Relaxed crystal structures

NbCoB2 (Pnma), relaxed in r2SCAN+rVV10:
{"group": "Pnma", "cell": {"a": 5.901, "b": 3.152, "c": 8.12}, "sites": [["Nb", "4c", 0.8629, 0.25, 0.1322], ["Co", "4c", 0.5093, 0.25, 0.8874], ["B", "4c", 0.8354, 0.25, 0.8284], ["B", "4c", 0.2698, 0.25, 0.0765]]}

YCoSi2 (Cmcm), relaxed in r2SCAN+rVV10:
{"group": "Cmcm", "cell": {"a": 4.011, "b": 16.152, "c": 3.95}, "sites": [["Y", "4c", 0, 0.1085, 0.25], ["Co", "4c", 0, 0.3206, 0.25], ["Si", "4c", 0, 0.4568, 0.25], ["Si", "4c", 0, 0.7501, 0.25]]}

CoAsP2 (Immm), relaxed in r2SCAN+rVV10:
{"group": "Immm", "cell": {"a": 7.985, "b": 7.745, "c": 7.823}, "sites": [["Co", "8k", 0.25, 0.25, 0.25], ["As", "8l", 0, 0.3398, 0.1522], ["P", "8m", 0.1437, 0, 0.3482], ["P", "8n", 0.3483, 0.1462, 0]]}

CoAs2P (Immm), relaxed in r2SCAN+rVV10:
{"group": "Immm", "cell": {"a": 7.893, "b": 8.114, "c": 8.047}, "sites": [["Co", "8k", 0.25, 0.25, 0.25], ["P", "8l", 0, 0.3483, 0.1441], ["As", "8m", 0.153, 0, 0.3416], ["As", "8n", 0.3403, 0.1501, 0]]}

CoRhSi2 (P21), relaxed in r2SCAN+rVV10:
{"group": "P2_1", "cell": {"a": 4.545, "b": 4.548, "c": 4.533, "beta": 90.6}, "sites": [["Co", "2a", 0.1453, 0.146, 0.9002], ["Rh", "2a", 0.3502, 0.8514, 0.3936], ["Si", "2a", 0.8519, 0.8383, 0.6036], ["Si", "2a", 0.6712, 0.1481, 0.0884]]}

CoZnGa2 (P42/mnm), relaxed in r2SCAN+rVV10:
{"group": "P4_2/mnm", "cell": {"a": 6.274, "c": 6.049}, "sites": [["Co", "4f", 0.3516, 0.3516, 0], ["Zn", "4c", 0, 0.5, 0], ["Ga", "8j", 0.16, 0.16, 0.2619]]}

MgCoGa2 (P21/c), relaxed in r2SCAN+rVV10:
{"group": "P2_1/n", "cell": {"a": 5.094, "b": 7.158, "c": 6.475, "beta": 94.13}, "sites": [["Mg", "4e", 0.1156, 0.0442, 0.2976], ["Co", "4e", 0.9041, 0.3962, 0.1932], ["Ga", "4e", 0.6483, 0.1408, 0.034], ["Ga", "4e", 0.639, 0.2217, 0.4201]]}

MgCoAl2 (P21/c), relaxed in r2SCAN+rVV10:
{"group": "P2_1/n", "cell": {"a": 5.095, "b": 7.151, "c": 6.528, "beta": 94.88}, "sites": [["Mg", "4e", 0.1202, 0.0477, 0.306], ["Co", "4e", 0.9082, 0.3987, 0.1905], ["Al", "4e", 0.6628, 0.1322, 0.0377], ["Al", "4e", 0.643, 0.2287, 0.4197]]}

CoAsP2 (Imm2), relaxed in r2SCAN+rVV10:
{"group": "Imm2", "cell": {"a": 7.896, "b": 7.855, "c": 7.784}, "sites": [["Co", "8e", 0.2583, 0.2529, 0.25], ["As", "4d", 0, 0.3408, 0.1435], ["P", "4d", 0, 0.3472, 0.8444], ["As", "4c", 0.1532, 0, 0.3498], ["P", "4c", 0.1424, 0, 0.6623], ["P", "8e", 0.3482, 0.1448, -0.001]]}
